Relaxed crystal structures

AgCu2NbSe4 (P-42m), relaxed in HSE06:
{"group": "P-42m", "cell": {"a": 5.775, "c": 6.19}, "sites": [["Ag", "1a", 0, 0, 0], ["Cu", "2f", 0.5, 0, 0.5], ["Nb", "1c", 0, 0, 0.5], ["Se", "4n", 0.248, 0.248, 0.2805]]}

CuHg2AlSe4 (I-4), relaxed in HSE06:
{"group": "I-4", "cell": {"a": 5.9, "c": 11.653}, "sites": [["Cu", "2a", 0, 0, 0], ["Hg", "2b", 0, 0, 0.5], ["Hg", "2c", 0, 0.5, 0.25], ["Al", "2d", 0, 0.5, 0.75], ["Se", "8g", 0.2138, 0.2535, 0.8743]]}

Ag2InBSe4 (I-4), relaxed in HSE06:
{"group": "I-4", "cell": {"a": 5.931, "c": 10.7}, "sites": [["Ag", "2a", 0, 0, 0], ["Ag", "2c", 0, 0.5, 0.25], ["In", "2b", 0, 0, 0.5], ["B", "2d", 0, 0.5, 0.75], ["Se", "8g", 0.2072, 0.2962, 0.8574]]}

AgCu2PSe4 (P-42m), relaxed in HSE06:
{"group": "P-42m", "cell": {"a": 6.07, "c": 6.639}, "sites": [["Ag", "1a", 0, 0, 0], ["Cu", "2f", 0.5, 0, 0.5], ["P", "1c", 0, 0, 0.5], ["Se", "4n", 0.2126, 0.2126, 0.3103]]}
